Relaxed structures: Fm-3m Cu(100) on P4/mmm TiAlN2(001) [rock salt (100)]

5 cells of Cu(100) on 4 of TiAlN2(001), with [031] along [100]; the film is strained by +3.6% and +3.6% in the plane and −5.4% along its normal. The learned potential PET-MAD placed the film on the substrate, for up to three pairs of terminations. DFT then relaxed up to 6 Å on each side of the interface, with the rest of the substrate held and the rest of the film rigid, and the same atoms of each slab alone.

The interface (Al12Cu35N24Ti12), relaxed in r2SCAN+rVV10:
83
Lattice="5.8468 0 0 0 5.8468 0 0 0 36" pbc="T T F"
N 1.457 1.462 6.578
N 4.38 1.462 6.578
N 1.457 4.386 6.578
N 4.38 4.386 6.578
Al 0 0.003 6.665
Al 2.923 0.003 6.665
Al 0 2.926 6.665
Al 2.923 2.926 6.665
N 2.923 0 8.743
N 5.846 0 8.743
Ti 1.461 1.462 8.737
Ti 4.385 1.462 8.737
N 2.923 2.923 8.743
N 5.846 2.923 8.743
Ti 1.461 4.385 8.737
Ti 4.385 4.385 8.737
Al 0 0 10.821
Al 2.923 0 10.821
N 1.462 1.462 10.821
N 4.385 1.462 10.821
Al 0 2.923 10.821
Al 2.923 2.923 10.821
N 1.462 4.385 10.821
N 4.385 4.385 10.821
N 0.001 0 12.882
N 2.924 0 12.894
Ti 1.458 1.457 12.92
Ti 4.39 1.457 12.921
N 0.001 2.923 12.894
N 2.924 2.923 12.906
Ti 1.458 4.389 12.921
Ti 4.39 4.389 12.921
Al 2.924 0 15.033
N 1.451 1.448 14.992
N 4.4 1.449 14.992
Al 0.001 2.923 15.033
Al 2.924 2.923 15.014
N 1.449 4.396 14.991
N 4.398 4.399 14.991
Al 0.002 0 15.065
N 2.925 2.923 16.928
N 0.002 2.923 16.982
N 2.925 5.846 16.982
N 0.002 5.846 17.102
Ti 4.331 1.434 17.209
Ti 1.437 1.518 17.21
Ti 4.414 4.328 17.208
Ti 1.52 4.411 17.209
Cu 0.012 5.845 19.256
Cu 2.406 1.174 19.582
Cu 4.691 2.39 19.582
Cu 1.195 3.458 19.587
Cu 3.474 4.67 19.587
Cu 4.171 0.583 21.165
Cu 0.6 1.692 21.164
Cu 2.943 2.921 21.235
Cu 5.282 4.153 21.166
Cu 1.71 5.265 21.166
Cu 2.371 1.151 22.848
Cu 4.714 2.353 22.849
Cu 1.17 3.492 22.847
Cu 3.511 4.695 22.847
Cu 0.017 0 22.892
Cu 4.111 0.584 24.541
Cu 0.603 1.753 24.541
Cu 2.941 2.923 24.541
Cu 5.28 4.092 24.541
Cu 1.772 5.261 24.541
Cu 0.017 0 26.197
Cu 2.356 1.169 26.197
Cu 4.695 2.339 26.197
Cu 1.187 3.508 26.197
Cu 3.525 4.677 26.197
Cu 4.109 0.584 27.889
Cu 0.601 1.753 27.889
Cu 2.94 2.923 27.889
Cu 5.278 4.092 27.889
Cu 1.77 5.261 27.889
Cu 0.015 0 29.514
Cu 2.354 1.169 29.514
Cu 4.693 2.338 29.514
Cu 1.185 3.508 29.514
Cu 3.523 4.677 29.514

The strained slab of Fm-3m Cu(100) alone (Cu35), relaxed in r2SCAN+rVV10:
35
Lattice="5.8468 0 0 0 5.8468 0 0 0 23.04" pbc="T T F"
Cu 2.359 1.168 6.525
Cu 4.697 2.337 6.524
Cu 1.19 3.506 6.525
Cu 3.527 4.677 6.524
Cu 0.02 5.845 6.524
Cu 4.113 0.583 8.153
Cu 0.605 1.752 8.153
Cu 2.944 2.922 8.153
Cu 5.282 4.091 8.152
Cu 1.774 5.26 8.153
Cu 2.36 1.168 9.839
Cu 4.698 2.337 9.839
Cu 1.19 3.506 9.839
Cu 3.529 4.676 9.839
Cu 0.02 5.845 9.839
Cu 4.114 0.583 11.52
Cu 0.606 1.752 11.52
Cu 2.944 2.921 11.52
Cu 5.283 4.091 11.52
Cu 1.775 5.26 11.52
Cu 2.359 1.168 13.176
Cu 4.698 2.337 13.176
Cu 1.19 3.507 13.176
Cu 3.528 4.676 13.176
Cu 0.02 5.845 13.176
Cu 4.112 0.583 14.868
Cu 0.604 1.752 14.868
Cu 2.943 2.921 14.868
Cu 5.281 4.091 14.868
Cu 1.773 5.26 14.868
Cu 2.357 1.168 16.493
Cu 4.696 2.337 16.493
Cu 1.188 3.506 16.493
Cu 3.526 4.676 16.493
Cu 0.018 5.845 16.493

The interface (Al12Cu35N24Ti12), relaxed in r2SCAN+rVV10:
83
Lattice="5.8468 0 0 0 5.8468 0 0 0 35.84" pbc="T T F"
N 2.918 0 6.613
N 5.842 0 6.613
N 2.918 2.923 6.613
N 5.842 2.923 6.613
Ti 1.457 1.46 6.663
Ti 4.38 1.46 6.663
Ti 1.457 4.384 6.663
Ti 4.38 4.384 6.663
Al 0 0 8.67
Al 2.924 0 8.67
N 1.461 1.462 8.67
N 4.384 1.462 8.67
Al 0 2.924 8.67
Al 2.924 2.924 8.67
N 1.461 4.385 8.67
N 4.384 4.385 8.67
N 0 0 10.749
N 2.923 0 10.749
Ti 1.462 1.462 10.749
Ti 4.385 1.462 10.749
N 0 2.923 10.749
N 2.923 2.923 10.749
Ti 1.462 4.385 10.749
Ti 4.385 4.385 10.749
N 1.459 1.462 12.836
N 4.386 1.464 12.836
N 1.462 4.382 12.836
N 4.388 4.385 12.836
Al 0 0 12.858
Al 2.924 0 12.857
Al 0 2.923 12.864
Al 2.924 2.923 12.858
N 0.001 0 14.919
N 2.924 0 14.877
N 0.001 2.923 14.904
N 2.924 2.923 14.919
Ti 1.463 1.453 14.978
Ti 4.378 1.461 14.978
Ti 1.471 4.386 14.977
Ti 4.385 4.393 14.978
N 1.435 1.421 17.008
N 4.346 1.49 17.009
N 1.503 4.357 17.006
N 4.414 4.426 17.007
Al 0.003 0 17.074
Al 2.922 2.922 17.074
Al 5.846 2.924 17.203
Al 2.926 5.845 17.23
Cu 1.19 0.715 19.249
Cu 3.655 1.75 19.248
Cu 2.227 4.099 19.257
Cu 4.686 5.132 19.254
Cu 0.017 2.925 19.629
Cu 2.939 0.002 20.911
Cu 5.269 1.075 21
Cu 1.867 2.329 21.001
Cu 4.014 3.517 21.002
Cu 0.61 4.776 21.002
Cu 0.017 2.924 22.605
Cu 1.21 0.609 22.683
Cu 3.548 1.73 22.683
Cu 2.332 4.118 22.682
Cu 4.669 5.24 22.682
Cu 2.94 0.001 24.349
Cu 5.279 1.17 24.349
Cu 1.771 2.34 24.349
Cu 4.109 3.509 24.349
Cu 0.601 4.678 24.349
Cu 1.185 0.586 26.005
Cu 3.524 1.756 26.005
Cu 0.016 2.925 26.005
Cu 2.355 4.094 26.005
Cu 4.693 5.264 26.005
Cu 2.938 0.001 27.697
Cu 5.277 1.17 27.697
Cu 1.769 2.34 27.697
Cu 4.108 3.509 27.697
Cu 0.6 4.678 27.697
Cu 1.183 0.586 29.322
Cu 3.522 1.755 29.322
Cu 0.014 2.925 29.322
Cu 2.353 4.094 29.322
Cu 4.691 5.263 29.322
